Relaxed structures: NbCoTe2

One point defect at a time was put into NbCoTe2: Nb vacancy; Nb-on-Te antisite (4-fold site). The perfect cell has 36 atoms. Its lattice was held, and the atoms relaxed.

NbCoTe2 (P3m1), relaxed in r2SCAN+rVV10:
{"group": "P3m1", "cell": {"a": 3.987, "c": 6.886}, "sites": [["Co", "1a", 0, 0, 0.9954], ["Nb", "1c", "2/3", "1/3", 0.8738], ["Te", "1a", 0, 0, 0.6311], ["Te", "1b", "1/3", "2/3", 0.1648]]}

A neutral Nb vacancy in NbCoTe2 (P3m1), 36-atom cell, spin-polarized, relaxed in r2SCAN+rVV10:
{"group": "R3m", "cell": {"a": 11.961, "c": 20.657}, "sites": [["Co", "9b", 0.11, 0.22, 0.5576], ["Co", "9b", 0.111, 0.5555, 0.8923], ["Co", "9b", 0.1111, 0.2221, 0.8861], ["Nb", "3a", 0, 0, 0.2672], ["Nb", "3a", 0, 0, 0.5981], ["Nb", "18c", 0.0022, 0.3348, 0.5977], ["Te", "9b", 0.1098, 0.2197, 0.0082], ["Te", "9b", 0.1106, 0.5553, 0.0132], ["Te", "9b", 0.1111, 0.5555, 0.3457], ["Te", "9b", 0.2192, 0.1096, 0.1689], ["Te", "9b", 0.2206, 0.4411, 0.501], ["Te", "9b", 0.222, 0.4439, 0.1677]]}

A neutral Nb vacancy in NbCoTe2 (P3m1), 36-atom cell, spin-polarized, relaxed in rVV10:
{"group": "R3m", "cell": {"a": 12.145, "c": 20.75}, "sites": [["Co", "9b", 0.1103, 0.2206, 0.557], ["Co", "9b", 0.1108, 0.5554, 0.5536], ["Co", "9b", 0.1109, 0.2218, 0.2249], ["Nb", "3a", 0, 0, 0.267], ["Nb", "3a", 0, 0, 0.5978], ["Nb", "18c", 0.0024, 0.335, 0.5979], ["Te", "9b", 0.1096, 0.2193, 0.0095], ["Te", "9b", 0.1105, 0.5552, 0.0143], ["Te", "9b", 0.1109, 0.2218, 0.6802], ["Te", "9b", 0.2205, 0.1102, 0.1676], ["Te", "9b", 0.2214, 0.4429, 0.5004], ["Te", "9b", 0.2218, 0.4436, 0.1663]]}

A neutral Nb-on-Te antisite (4-fold site) in NbCoTe2 (P3m1), 36-atom cell, spin-polarized, relaxed in r2SCAN+rVV10:
{"group": "R3m", "cell": {"a": 11.961, "c": 20.657}, "sites": [["Co", "3a", 0, 0, 0.0055], ["Co", "3a", 0, 0, 0.3327], ["Co", "3a", 0, 0, 0.668], ["Co", "18c", 0.0005, 0.3323, 0.3344], ["Nb", "3a", 0, 0, 0.1349], ["Nb", "9b", 0.2178, 0.1089, 0.0421], ["Nb", "9b", 0.222, 0.4439, 0.375], ["Nb", "9b", 0.2222, 0.1111, 0.3748], ["Te", "3a", 0, 0, 0.4549], ["Te", "3a", 0, 0, 0.7892], ["Te", "9b", 0.1106, 0.5553, 0.2787], ["Te", "9b", 0.1107, 0.2214, 0.2769], ["Te", "9b", 0.1111, 0.2222, 0.9447], ["Te", "18c", 0.0014, 0.3313, 0.1227]]}

A neutral Nb-on-Te antisite (4-fold site) in NbCoTe2 (P3m1), 36-atom cell, spin-polarized, relaxed in rVV10 (doubtful):
{"group": "R3m", "cell": {"a": 12.145, "c": 20.75}, "sites": [["Co", "3a", 0, 0, 0.0107], ["Co", "3a", 0, 0, 0.3323], ["Co", "3a", 0, 0, 0.6666], ["Co", "18c", 0.0007, 0.331, 0.3344], ["Nb", "3a", 0, 0, 0.1238], ["Nb", "9b", 0.2215, 0.1108, 0.3746], ["Nb", "9b", 0.2219, 0.4438, 0.7109], ["Nb", "9b", 0.2221, 0.4442, 0.3745], ["Te", "3a", 0, 0, 0.4565], ["Te", "3a", 0, 0, 0.7899], ["Te", "9b", 0.1101, 0.2203, 0.9448], ["Te", "9b", 0.1105, 0.2211, 0.2751], ["Te", "9b", 0.1107, 0.5553, 0.2772], ["Te", "18c", 0.0002, 0.3346, 0.7912]]}
